Relaxed structures from a DFT study of P on Si's site at the C core of the basal 90° Shockley partial in SiC (P63mc)

They can include metastable forms and reference structures, such as a clean host or a free molecule. Learned potentials proposed many of the starting structures, and made any amorphous part.

The defect in the dipole's cell (C448PSi447, charge -1), relaxed in r2SCAN:
896
Lattice="19.5527 -20.1928 -1.5565 17.7566 20.1928 1.5522 0 0 12.3107" pbc="T T T"
Si 8.962 -2.376 -0.137
C 17.573 -17.966 -0.023
Si 19.367 -17.345 -0.021
C 19.451 -15.449 -0.019
Si 15.937 -14.796 -0.017
Si 21.242 -14.827 -0.02
C 15.969 -12.905 -0.015
C 21.282 -12.922 -0.018
Si 14.205 -12.275 -0.013
Si 19.512 -12.289 -0.016
Si 24.853 -12.318 -0.021
C 14.206 -10.403 -0.012
C 19.521 -10.396 -0.013
C 24.866 -10.402 -0.015
Si 12.43 -9.791 -0.013
Si 17.743 -9.766 -0.011
Si 23.085 -9.759 -0.014
Si 28.432 -9.767 -0.015
C 12.417 -7.921 -0.016
C 17.723 -7.873 -0.008
C 23.077 -7.847 -0.009
C 28.442 -7.836 -0.009
Si 8.881 -7.335 -0.025
Si 14.174 -7.283 -0.008
Si 19.492 -7.242 -0.008
Si 24.859 -7.201 -0.009
Si 30.234 -7.209 -0.018
C 8.887 -5.483 -0.044
C 14.137 -5.407 -0.004
C 19.44 -5.351 -0.005
C 24.83 -5.288 -0.003
C 30.259 -5.292 -0.023
Si 10.646 -4.885 -0.006
Si 5.41 -4.792 -0.025
Si 15.879 -4.749 -0.002
Si 21.204 -4.707 -0.007
Si 32.08 -4.691 -0.016
Si 26.619 -4.621 0.03
C 10.652 -3.056 0.01
C 5.483 -2.924 -0.034
C 15.784 -2.858 0.004
C 21.09 -2.811 -0.009
C 32.159 -2.786 -0.023
Si 13.999 -2.254 0.007
Si 3.778 -2.223 -0.017
Si 19.27 -2.198 -0.001
Si 24.643 -2.116 0.012
Si 30.373 -2.109 -0.033
C 13.804 -0.367 0.026
C 19.061 -0.312 0.002
C 35.996 -0.304 -0.017
Si 5.766 0.242 0.042
C 26.563 -2.685 0.09
Si 12.019 0.237 0.053
Si 27.167 0.538 0.369
C 8.088 -2.958 1.426
P 9.445 0.165 1.385
Si 25.078 0.536 1.404
C 8.992 2.022 1.447
C 20.225 -17.979 1.521
C 22.116 -15.466 1.52
C 16.803 -15.432 1.52
Si 23.919 -14.857 1.515
Si 18.582 -14.809 1.519
C 13.324 -12.882 1.526
C 18.621 -12.912 1.522
C 23.952 -12.941 1.519
Si 16.856 -12.282 1.523
Si 22.178 -12.298 1.521
C 11.549 -10.41 1.528
C 16.86 -10.398 1.526
C 22.191 -10.395 1.525
C 27.54 -10.414 1.523
Si 9.772 -9.801 1.526
Si 15.085 -9.777 1.528
Si 20.409 -9.763 1.527
Si 25.761 -9.759 1.524
C 9.767 -7.938 1.515
C 15.066 -7.894 1.529
C 20.393 -7.863 1.53
C 25.762 -7.835 1.529
Si 11.535 -7.329 1.528
Si 16.826 -7.257 1.532
Si 22.169 -7.227 1.53
Si 27.549 -7.192 1.534
C 11.522 -5.476 1.531
C 6.266 -5.435 1.513
C 16.777 -5.372 1.536
C 22.121 -5.332 1.533
C 27.556 -5.271 1.545
Si 8.034 -4.824 1.482
Si 13.249 -4.789 1.535
Si 18.53 -4.726 1.535
Si 23.893 -4.677 1.534
Si 29.384 -4.659 1.53
C 2.888 -2.862 1.528
C 13.187 -2.896 1.545
C 18.417 -2.833 1.538
C 23.777 -2.782 1.536
C 29.452 -2.761 1.529
Si 11.415 -2.328 1.538
Si 6.366 -2.247 1.493
Si 16.614 -2.217 1.548
Si 21.941 -2.175 1.535
Si 33.114 -2.175 1.52
C 6.429 -0.46 1.51
C 1.323 -0.315 1.537
C 21.695 -0.292 1.533
C 33.352 -0.282 1.494
Si 3.141 0.293 1.539
Si 19.895 0.329 1.544
Si 35.154 0.335 1.514
Si 29.922 0.394 1.52
C 3.345 2.192 1.533
C 19.726 2.221 1.546
Si 10.769 2.737 1.532
Si 5.178 2.787 1.525
Si 21.469 2.867 1.542
Si 31.854 2.893 1.538
C 10.684 4.641 1.538
C 5.243 4.696 1.529
C 16.068 4.711 1.546
C 21.396 4.752 1.546
C 31.918 4.78 1.539
Si 7.054 5.289 1.515
Si 12.467 5.306 1.545
Si 17.838 5.356 1.545
Si 28.424 5.46 1.546
C 7.077 7.219 1.529
C 12.442 7.219 1.543
C 17.799 7.251 1.544
C 23.119 7.286 1.547
C 28.424 7.324 1.542
Si 10.652 7.845 1.54
Si 16.013 7.869 1.544
Si 21.342 7.893 1.545
Si 26.65 7.92 1.548
C 10.657 9.766 1.542
C 16.007 9.764 1.543
C 21.33 9.77 1.542
C 26.643 9.78 1.541
Si 14.229 10.4 1.543
Si 19.56 10.401 1.542
Si 24.868 10.393 1.541
C 14.251 12.307 1.544
C 19.573 12.29 1.54
C 24.867 12.259 1.535
Si 16.041 12.93 1.543
Si 21.35 12.909 1.538
C 16.095 14.823 1.543
C 21.39 14.786 1.535
Si 17.893 15.453 1.541
C 17.999 17.348 1.543
Si 16.253 17.994 1.542
Si 27.66 -2.094 1.605
C 11.205 -0.402 1.561
C 16.396 -0.331 1.563
Si 14.568 0.28 1.594
C 14.383 2.175 1.559
C 30.079 2.288 1.555
C 24.909 2.388 1.552
Si 16.153 2.819 1.552
Si 26.66 2.993 1.601
C 26.663 4.848 1.573
Si 23.146 5.408 1.551
C 28.152 -0.24 1.735
C 8.913 -0.528 2.826
Si 8.886 -7.327 3.049
C 8.893 -5.469 3.029
Si 8.921 -2.337 2.97
Si 24.683 -2.12 3.044
C 24.41 -0.237 3.001
C 30.814 -0.25 3.01
Si 5.807 0.228 3.034
Si 32.558 0.36 3.045
C 6.072 2.138 3.05
Si 7.933 2.687 3.007
C 7.96 4.623 3.031
C 17.567 -17.964 3.056
Si 19.362 -17.341 3.056
C 19.448 -15.447 3.058
Si 15.947 -14.782 3.06
Si 21.239 -14.824 3.056
C 15.975 -12.897 3.063
C 21.28 -12.92 3.059
Si 14.208 -12.277 3.066
Si 19.51 -12.289 3.061
Si 24.855 -12.317 3.056
C 14.208 -10.405 3.068
C 19.52 -10.396 3.065
C 24.867 -10.402 3.062
Si 12.433 -9.795 3.067
Si 17.742 -9.767 3.067
Si 23.085 -9.759 3.064
Si 28.432 -9.766 3.064
C 12.422 -7.93 3.065
C 17.721 -7.875 3.07
C 23.077 -7.847 3.068
C 28.441 -7.835 3.073
Si 14.175 -7.284 3.068
Si 19.49 -7.242 3.07
Si 24.859 -7.202 3.068
Si 30.234 -7.209 3.074
C 14.139 -5.408 3.072
C 19.437 -5.353 3.074
C 24.833 -5.291 3.069
C 30.261 -5.292 3.081
Si 10.647 -4.851 3.062
Si 5.422 -4.783 3.057
Si 15.878 -4.746 3.076
Si 21.201 -4.709 3.072
Si 32.087 -4.699 3.07
Si 26.622 -4.623 3.075
C 10.649 -2.993 3.077
C 5.514 -2.913 3.058
C 15.777 -2.854 3.085
C 21.083 -2.816 3.073
C 32.178 -2.804 3.072
C 26.571 -2.69 3.077
Si 3.8 -2.226 3.065
Si 13.984 -2.248 3.098
Si 19.266 -2.199 3.078
Si 30.41 -2.113 3.066
C 13.696 -0.37 3.148
C 3.962 -0.337 3.097
C 19.048 -0.315 3.077
C 35.989 -0.302 3.065
Si 0.496 0.32 3.079
Si 17.247 0.31 3.092
Si 22.554 0.361 3.051
C 11.659 2.107 3.108
C 17.072 2.204 3.088
C 22.354 2.248 3.083
C 32.705 2.255 3.07
C 27.523 2.378 3.146
Si 2.486 2.825 3.076
Si 13.45 2.77 3.102
Si 18.825 2.844 3.083
Si 24.07 2.932 3.102
Si 34.481 2.87 3.067
Si 29.273 2.999 3.089
C 13.376 4.673 3.086
C 18.741 4.731 3.083
C 24.03 4.803 3.101
C 29.297 4.851 3.08
Si 9.758 5.266 3.073
Si 15.155 5.331 3.086
Si 20.5 5.377 3.083
Si 25.781 5.448 3.106
Si 31.068 5.437 3.078
C 9.758 7.199 3.078
C 15.121 7.236 3.083
C 20.464 7.265 3.083
C 25.769 7.314 3.091
Si 7.977 7.854 3.071
Si 13.332 7.856 3.084
Si 18.684 7.881 3.082
Si 23.994 7.91 3.086
Si 29.309 7.921 3.082
C 13.332 9.764 3.083
C 18.673 9.768 3.081
C 23.985 9.776 3.08
Si 11.553 10.414 3.081
Si 16.9 10.401 3.081
Si 22.214 10.401 3.08
C 11.568 12.34 3.083
C 16.92 12.298 3.081
C 22.223 12.281 3.077
Si 13.367 12.949 3.082
Si 18.703 12.924 3.08
Si 23.997 12.891 3.073
C 13.41 14.849 3.081
C 18.755 14.812 3.079
Si 20.545 15.441 3.077
Si 15.222 15.467 3.081
C 15.323 17.365 3.08
Si 18.911 17.983 3.083
Si 11.782 0.2 3.223
Si 27.872 0.565 3.44
Si 8.413 0.211 4.376
C 8.093 -2.99 4.521
Si 29.965 0.54 4.468
C 8.803 2.089 4.545
C 20.222 -17.976 4.592
Si 22.033 -17.359 4.592
C 22.114 -15.461 4.593
C 16.8 -15.434 4.598
Si 23.917 -14.852 4.589
Si 18.58 -14.809 4.598
C 13.321 -12.889 4.605
C 18.621 -12.912 4.6
C 23.952 -12.938 4.594
Si 16.856 -12.281 4.603
Si 22.177 -12.296 4.597
C 11.55 -10.41 4.606
C 16.86 -10.398 4.606
C 22.191 -10.394 4.602
C 27.538 -10.414 4.6
Si 9.773 -9.804 4.6
Si 15.085 -9.775 4.606
Si 20.409 -9.762 4.604
Si 25.76 -9.757 4.602
C 9.768 -7.943 4.588
C 15.064 -7.892 4.609
C 20.394 -7.86 4.608
C 25.761 -7.832 4.607
Si 11.534 -7.328 4.6
Si 16.825 -7.256 4.61
Si 22.171 -7.224 4.607
Si 27.544 -7.182 4.612
C 11.521 -5.473 4.601
C 6.269 -5.447 4.592
C 16.776 -5.372 4.615
C 22.127 -5.326 4.609
C 27.534 -5.247 4.624
Si 8.036 -4.849 4.565
Si 13.256 -4.801 4.616
Si 18.529 -4.727 4.614
Si 23.905 -4.67 4.607
Si 29.338 -4.608 4.606
C 2.893 -2.859 4.606
C 13.201 -2.921 4.633
C 18.416 -2.834 4.617
C 23.811 -2.767 4.599
C 29.334 -2.633 4.601
Si 6.405 -2.272 4.584
Si 16.615 -2.218 4.624
Si 21.952 -2.173 4.604
Si 33.124 -2.176 4.602
C 6.621 -0.383 4.638
C 1.347 -0.314 4.627
C 16.407 -0.332 4.63
C 21.695 -0.293 4.582
C 33.351 -0.283 4.599
Si 3.178 0.298 4.639
Si 14.592 0.282 4.649
Si 19.893 0.328 4.605
Si 35.151 0.336 4.606
Si 25.118 0.387 4.6
C 3.363 2.192 4.62
C 14.399 2.176 4.634
C 19.721 2.221 4.62
C 24.956 2.286 4.633
C 30.136 2.39 4.617
Si 10.679 2.68 4.62
Si 5.204 2.772 4.609
Si 16.16 2.822 4.627
Si 21.462 2.867 4.619
Si 31.887 2.936 4.611
C 10.657 4.617 4.62
C 5.254 4.685 4.61
C 16.072 4.713 4.623
C 21.393 4.753 4.622
C 26.661 4.835 4.648
C 31.937 4.809 4.614
Si 7.063 5.282 4.592
Si 12.451 5.291 4.623
Si 17.84 5.357 4.622
Si 23.14 5.42 4.627
Si 28.424 5.449 4.629
C 7.08 7.215 4.606
C 12.436 7.212 4.621
C 17.8 7.252 4.621
C 23.115 7.294 4.624
C 28.425 7.317 4.623
Si 10.652 7.848 4.617
Si 16.014 7.87 4.621
Si 21.34 7.897 4.621
Si 26.651 7.919 4.626
C 10.657 9.768 4.619
C 16.008 9.765 4.62
C 21.33 9.773 4.618
C 26.644 9.778 4.617
Si 14.23 10.403 4.62
Si 19.56 10.403 4.619
Si 24.87 10.395 4.617
C 14.251 12.31 4.62
C 19.576 12.292 4.618
C 24.871 12.264 4.611
Si 16.042 12.931 4.619
Si 21.353 12.913 4.615
C 16.095 14.825 4.619
C 21.397 14.792 4.614
Si 17.894 15.455 4.618
C 18 17.35 4.621
Si 16.251 17.995 4.62
Si 11.432 -2.378 4.653
Si 27.38 -2.066 4.672
Si 26.666 2.975 4.674
C 26.892 -0.233 4.798
C 11.039 -0.552 4.892
C 9.497 -0.549 5.637
Si 8.984 -2.379 6.013
C 17.569 -17.964 6.129
Si 19.362 -17.34 6.13
C 19.449 -15.446 6.134
Si 15.937 -14.796 6.138
Si 21.239 -14.821 6.133
C 15.969 -12.905 6.141
C 21.281 -12.918 6.136
Si 14.205 -12.275 6.142
Si 19.511 -12.288 6.139
Si 24.851 -12.312 6.133
C 14.206 -10.403 6.144
C 19.52 -10.395 6.142
C 24.865 -10.399 6.14
Si 12.43 -9.792 6.146
Si 17.743 -9.766 6.144
Si 23.084 -9.757 6.142
Si 28.432 -9.766 6.14
C 12.416 -7.922 6.146
C 17.722 -7.873 6.148
C 23.077 -7.846 6.146
C 28.441 -7.835 6.146
Si 8.885 -7.348 6.125
Si 19.491 -7.241 6.148
Si 24.859 -7.201 6.146
Si 30.234 -7.21 6.137
C 8.896 -5.503 6.103
C 30.259 -5.292 6.132
Si 5.418 -4.797 6.126
Si 21.203 -4.707 6.148
Si 32.08 -4.692 6.139
C 5.505 -2.912 6.12
C 21.089 -2.811 6.146
C 32.158 -2.786 6.132
Si 3.798 -2.232 6.146
Si 30.371 -2.109 6.122
C 24.233 -0.262 6.104
C 35.998 -0.303 6.137
C 30.633 -0.217 6.074
Si 0.489 0.323 6.148
Si 22.49 0.351 6.131
Si 32.488 0.371 6.116
C 32.691 2.256 6.148
Si 7.951 2.721 6.112
Si 34.475 2.868 6.148
C 7.957 4.645 6.137
Si 7.977 7.856 6.149
Si 23.997 12.882 6.15
Si 14.173 -7.284 6.15
C 14.137 -5.408 6.158
C 19.439 -5.351 6.151
C 24.83 -5.288 6.152
Si 10.65 -4.891 6.15
Si 15.879 -4.749 6.157
Si 26.619 -4.621 6.185
C 10.664 -3.063 6.173
C 15.784 -2.858 6.167
C 26.563 -2.685 6.245
Si 13.999 -2.255 6.175
Si 19.269 -2.198 6.154
Si 24.643 -2.116 6.167
C 13.796 -0.368 6.2
C 4.053 -0.341 6.2
C 19.059 -0.312 6.157
Si 5.94 0.241 6.23
Si 17.242 0.31 6.172
C 6.096 2.142 6.172
C 11.692 2.116 6.162
C 17.07 2.203 6.169
C 22.345 2.247 6.153
C 27.512 2.355 6.225
Si 13.464 2.79 6.165
Si 18.825 2.842 6.162
Si 24.064 2.936 6.155
Si 29.265 2.947 6.172
C 13.383 4.685 6.162
C 18.742 4.73 6.161
C 24.027 4.805 6.159
C 29.291 4.82 6.166
Si 9.758 5.278 6.153
Si 15.16 5.337 6.161
Si 20.501 5.376 6.161
Si 25.781 5.446 6.18
Si 31.061 5.425 6.156
C 9.759 7.208 6.156
C 15.124 7.239 6.16
C 20.464 7.265 6.16
C 25.769 7.312 6.167
Si 13.334 7.857 6.158
Si 18.684 7.881 6.16
Si 23.994 7.909 6.163
Si 29.31 7.921 6.159
C 13.334 9.763 6.158
C 18.674 9.768 6.158
C 23.985 9.775 6.156
Si 11.555 10.41 6.159
Si 16.9 10.401 6.159
Si 22.214 10.4 6.157
C 11.574 12.329 6.162
C 16.92 12.299 6.158
C 22.222 12.278 6.154
Si 13.369 12.946 6.161
Si 18.703 12.924 6.156
C 13.416 14.846 6.163
C 18.756 14.812 6.156
Si 20.546 15.441 6.153
Si 15.225 15.466 6.159
C 15.329 17.363 6.16
Si 18.915 17.984 6.161
Si 11.998 0.22 6.263
Si 27.167 0.538 6.524
Si 9.42 0.2 7.417
C 8.075 -3.031 7.543
Si 8.032 -4.874 7.623
C 33.346 -0.282 7.645
Si 25.078 0.536 7.559
C 8.969 2.095 7.597
C 20.216 -17.977 7.668
Si 22.027 -17.358 7.669
C 22.112 -15.46 7.671
C 16.803 -15.432 7.676
Si 18.582 -14.809 7.674
Si 23.915 -14.849 7.668
C 13.325 -12.883 7.682
C 18.622 -12.912 7.677
C 23.951 -12.937 7.672
Si 16.856 -12.282 7.679
Si 22.177 -12.296 7.676
C 11.549 -10.411 7.685
C 16.86 -10.398 7.682
C 22.191 -10.394 7.68
C 27.539 -10.414 7.679
Si 9.773 -9.803 7.682
Si 15.085 -9.777 7.684
Si 20.409 -9.763 7.682
Si 25.76 -9.759 7.68
C 9.766 -7.94 7.673
C 15.066 -7.895 7.687
C 20.393 -7.862 7.686
C 25.762 -7.834 7.684
Si 11.532 -7.325 7.689
Si 16.826 -7.257 7.688
Si 22.169 -7.227 7.685
Si 27.549 -7.192 7.689
C 6.258 -5.452 7.668
C 11.515 -5.467 7.698
C 16.778 -5.372 7.694
C 22.121 -5.332 7.688
C 27.556 -5.271 7.701
Si 13.246 -4.787 7.696
Si 18.53 -4.726 7.691
Si 23.894 -4.677 7.689
Si 29.384 -4.659 7.685
C 2.887 -2.868 7.677
C 13.177 -2.898 7.713
C 18.419 -2.833 7.695
C 23.778 -2.782 7.691
C 29.451 -2.761 7.685
Si 6.377 -2.351 7.674
Si 11.403 -2.312 7.706
Si 16.616 -2.217 7.706
Si 21.941 -2.175 7.69
Si 33.112 -2.175 7.674
C 1.33 -0.315 7.683
C 16.4 -0.331 7.723
C 21.695 -0.292 7.687
Si 3.143 0.303 7.691
Si 19.896 0.329 7.698
Si 35.146 0.336 7.663
Si 29.921 0.394 7.675
C 3.343 2.198 7.687
C 14.386 2.178 7.716
C 19.727 2.222 7.7
C 30.079 2.288 7.71
C 24.909 2.388 7.707
Si 5.176 2.794 7.684
Si 10.751 2.754 7.687
Si 16.155 2.821 7.707
Si 21.469 2.867 7.696
Si 31.854 2.893 7.693
C 5.244 4.699 7.684
C 10.689 4.658 7.695
C 16.069 4.713 7.702
C 21.397 4.752 7.701
C 26.663 4.848 7.728
C 31.918 4.78 7.694
Si 7.052 5.303 7.67
Si 12.469 5.313 7.7
Si 17.839 5.357 7.7
Si 23.147 5.408 7.706
Si 28.424 5.459 7.702
C 7.076 7.228 7.686
C 12.444 7.225 7.699
C 17.799 7.252 7.699
C 23.119 7.286 7.702
C 28.425 7.323 7.698
Si 10.653 7.849 7.696
Si 16.013 7.87 7.699
Si 21.343 7.893 7.699
Si 26.65 7.92 7.704
C 10.657 9.769 7.698
C 16.007 9.765 7.698
C 21.331 9.769 7.696
C 26.644 9.779 7.696
Si 14.229 10.401 7.699
Si 19.56 10.401 7.696
Si 24.868 10.39 7.695
C 14.251 12.307 7.699
C 19.575 12.291 7.695
C 24.868 12.256 7.689
Si 16.042 12.93 7.698
Si 21.352 12.908 7.692
C 16.095 14.823 7.698
C 21.395 14.788 7.69
Si 17.893 15.452 7.695
C 18 17.347 7.696
Si 16.253 17.994 7.696
Si 27.66 -2.094 7.761
C 11.177 -0.423 7.794
Si 14.576 0.284 7.752
Si 26.66 2.993 7.756
C 6.751 -0.518 7.889
C 28.151 -0.24 7.891
C 8.28 -0.53 8.664
Si 8.805 -2.356 9.087
Si 7.934 2.708 9.14
C 17.567 -17.965 9.211
Si 19.361 -17.343 9.211
C 19.448 -15.448 9.213
Si 15.948 -14.783 9.216
Si 21.238 -14.824 9.212
C 15.976 -12.898 9.219
C 21.28 -12.92 9.215
Si 14.208 -12.277 9.222
Si 19.51 -12.289 9.217
Si 24.854 -12.319 9.212
C 14.207 -10.405 9.223
C 19.52 -10.396 9.221
C 24.868 -10.403 9.218
Si 12.432 -9.794 9.223
Si 17.742 -9.768 9.222
Si 23.085 -9.759 9.22
Si 28.432 -9.766 9.221
C 12.421 -7.928 9.222
C 17.722 -7.875 9.226
C 23.078 -7.847 9.223
C 28.441 -7.835 9.229
Si 8.883 -7.333 9.208
Si 14.175 -7.284 9.225
Si 19.491 -7.243 9.225
Si 24.859 -7.202 9.223
Si 30.234 -7.209 9.23
C 8.88 -5.475 9.189
C 14.138 -5.407 9.229
C 19.439 -5.353 9.229
C 24.833 -5.291 9.225
C 30.261 -5.292 9.237
Si 5.41 -4.81 9.216
Si 10.619 -4.83 9.217
Si 15.878 -4.747 9.233
Si 21.202 -4.709 9.227
Si 32.087 -4.699 9.225
Si 26.622 -4.623 9.23
C 5.492 -2.936 9.216
C 10.577 -2.939 9.231
C 15.777 -2.854 9.242
C 21.085 -2.816 9.228
C 32.178 -2.804 9.227
C 26.571 -2.69 9.233
Si 3.779 -2.244 9.218
Si 19.269 -2.199 9.233
Si 24.684 -2.12 9.2
Si 30.41 -2.113 9.221
C 3.948 -0.346 9.229
C 19.053 -0.315 9.231
C 30.813 -0.25 9.166
C 35.975 -0.302 9.209
C 24.411 -0.237 9.156
Si 0.473 0.323 9.218
Si 17.255 0.312 9.247
Si 22.555 0.361 9.206
Si 32.557 0.359 9.2
C 6.057 2.135 9.206
C 17.075 2.205 9.243
C 22.354 2.248 9.238
C 32.704 2.254 9.225
Si 18.827 2.845 9.237
Si 34.48 2.87 9.222
Si 29.274 2.999 9.245
C 7.952 4.635 9.19
C 13.378 4.68 9.242
C 18.743 4.732 9.238
C 29.298 4.851 9.236
Si 9.755 5.272 9.227
Si 15.157 5.335 9.241
Si 20.501 5.377 9.238
Si 31.068 5.436 9.234
C 9.757 7.203 9.234
C 15.123 7.239 9.239
C 20.464 7.265 9.238
C 25.77 7.314 9.247
Si 7.976 7.855 9.229
Si 13.332 7.858 9.239
Si 18.684 7.881 9.237
Si 23.994 7.909 9.241
Si 29.309 7.92 9.238
C 13.332 9.765 9.239
C 18.673 9.767 9.235
C 23.984 9.774 9.235
Si 11.552 10.415 9.237
Si 16.9 10.401 9.236
Si 22.212 10.397 9.235
C 11.568 12.34 9.239
C 16.919 12.298 9.236
C 22.218 12.274 9.232
Si 13.366 12.949 9.237
Si 18.702 12.922 9.234
Si 23.992 12.876 9.227
C 13.409 14.849 9.236
C 18.754 14.809 9.233
Si 20.542 15.433 9.23
Si 15.221 15.466 9.235
C 15.32 17.364 9.232
Si 18.909 17.981 9.233
Si 13.984 -2.247 9.255
C 13.711 -0.365 9.313
Si 5.748 0.239 9.264
C 11.665 2.121 9.26
C 27.523 2.377 9.302
Si 13.455 2.781 9.256
Si 24.07 2.932 9.257
C 24.03 4.803 9.256
Si 25.782 5.448 9.262
Si 11.825 0.222 9.375
Si 27.872 0.565 9.596
Si 8.297 0.203 10.498
Si 29.966 0.54 10.624
C 20.221 -17.979 10.748
Si 22.032 -17.364 10.748
C 22.114 -15.464 10.749
Si 23.916 -14.853 10.746
C 23.951 -12.939 10.75
C 9.765 -7.938 10.748
C 6.258 -5.456 10.75
C 11.51 -5.458 10.749
Si 8.019 -4.852 10.725
C 8.054 -2.989 10.68
C 21.696 -0.293 10.737
C 8.787 2.065 10.678
C 16.801 -15.435 10.755
Si 18.582 -14.811 10.754
C 13.321 -12.889 10.76
C 18.621 -12.913 10.756
Si 16.856 -12.282 10.759
Si 22.177 -12.298 10.754
C 11.549 -10.41 10.76
C 16.86 -10.398 10.762
C 22.191 -10.395 10.758
C 27.539 -10.416 10.756
Si 9.772 -9.801 10.758
Si 15.085 -9.775 10.761
Si 20.41 -9.762 10.76
Si 25.761 -9.759 10.758
C 15.066 -7.892 10.764
C 20.395 -7.861 10.763
C 25.761 -7.833 10.763
Si 11.53 -7.321 10.752
Si 16.826 -7.257 10.765
Si 22.171 -7.225 10.763
Si 27.544 -7.183 10.768
C 16.777 -5.372 10.769
C 22.128 -5.326 10.765
C 27.534 -5.247 10.78
Si 13.249 -4.796 10.768
Si 18.53 -4.727 10.768
Si 23.905 -4.67 10.762
Si 29.338 -4.608 10.762
C 2.877 -2.867 10.755
C 13.181 -2.916 10.78
C 18.419 -2.834 10.772
C 23.812 -2.767 10.755
C 29.334 -2.633 10.757
Si 11.407 -2.363 10.802
Si 6.359 -2.287 10.761
Si 16.62 -2.217 10.778
Si 21.953 -2.173 10.76
Si 33.124 -2.176 10.757
Si 27.38 -2.066 10.827
C 6.536 -0.395 10.804
C 1.303 -0.315 10.753
C 16.42 -0.331 10.784
C 33.351 -0.283 10.754
Si 3.107 0.303 10.763
Si 14.614 0.288 10.802
Si 19.895 0.329 10.761
Si 35.15 0.335 10.76
Si 25.118 0.387 10.755
C 3.341 2.197 10.758
C 14.406 2.181 10.786
C 19.722 2.221 10.775
C 24.956 2.286 10.788
C 30.137 2.39 10.773
Si 10.678 2.677 10.768
Si 5.181 2.788 10.761
Si 16.166 2.826 10.782
Si 21.462 2.867 10.774
Si 31.888 2.936 10.767
Si 26.666 2.974 10.83
C 10.652 4.613 10.773
C 5.246 4.693 10.759
C 16.075 4.715 10.779
C 21.394 4.753 10.777
C 26.661 4.835 10.804
C 31.938 4.808 10.77
Si 7.06 5.275 10.752
Si 12.45 5.291 10.777
Si 17.842 5.359 10.777
Si 23.14 5.42 10.783
Si 28.424 5.449 10.785
C 7.08 7.211 10.765
C 12.435 7.212 10.776
C 17.801 7.253 10.776
C 23.115 7.294 10.78
C 28.425 7.316 10.778
Si 10.65 7.846 10.774
Si 16.014 7.871 10.776
Si 21.34 7.895 10.777
Si 26.651 7.919 10.783
C 10.657 9.767 10.775
C 16.008 9.765 10.775
C 21.328 9.771 10.774
C 26.644 9.778 10.774
Si 14.23 10.402 10.776
Si 19.558 10.4 10.775
Si 24.869 10.391 10.773
C 14.25 12.309 10.776
C 19.572 12.289 10.773
C 24.868 12.259 10.767
Si 16.041 12.93 10.775
Si 21.348 12.904 10.771
C 16.093 14.824 10.773
C 21.389 14.781 10.769
Si 17.891 15.452 10.772
C 17.994 17.348 10.769
Si 16.245 17.994 10.771
C 11.002 -0.531 11.018
C 26.892 -0.233 10.953
C 9.466 -0.564 11.724
C 30.636 -0.217 12.23
C 3.919 -0.333 12.282
C 24.233 -0.262 12.26
Si 0.486 0.32 12.304
Si 17.247 0.311 12.328
Si 22.49 0.351 12.287
Si 32.491 0.37 12.273
C 6.054 2.146 12.302
C 11.701 2.122 12.303
C 17.071 2.204 12.324
C 22.345 2.247 12.309
C 32.693 2.256 12.304
Si 7.923 2.664 12.257
Si 13.472 2.795 12.315
Si 18.826 2.842 12.318
Si 24.064 2.936 12.31
Si 29.265 2.947 12.328
Si 34.478 2.866 12.305
C 7.957 4.609 12.298
C 13.384 4.687 12.316
C 18.742 4.73 12.317
C 24.027 4.805 12.314
C 29.291 4.82 12.322
Si 9.753 5.264 12.308
Si 15.161 5.338 12.316
Si 20.501 5.376 12.317
Si 25.781 5.446 12.336
Si 31.061 5.425 12.311
C 9.756 7.198 12.312
C 15.124 7.24 12.315
C 20.464 7.265 12.316
C 25.769 7.312 12.323
Si 7.976 7.853 12.306
Si 13.333 7.855 12.314
Si 18.684 7.881 12.316
Si 23.994 7.909 12.319
Si 29.309 7.922 12.315
C 13.333 9.761 12.314
C 18.673 9.767 12.314
C 23.985 9.775 12.313
Si 11.555 10.409 12.314
Si 16.899 10.4 12.315
Si 22.212 10.397 12.313
C 11.574 12.328 12.317
C 16.918 12.298 12.314
C 22.219 12.275 12.31
Si 13.369 12.946 12.317
Si 18.701 12.922 12.312
Si 23.993 12.876 12.307
C 13.416 14.845 12.318
C 18.751 14.809 12.311
Si 20.538 15.435 12.309
Si 15.224 15.465 12.315
C 15.329 17.363 12.314
Si 18.901 17.982 12.309
C 27.512 2.355 12.381
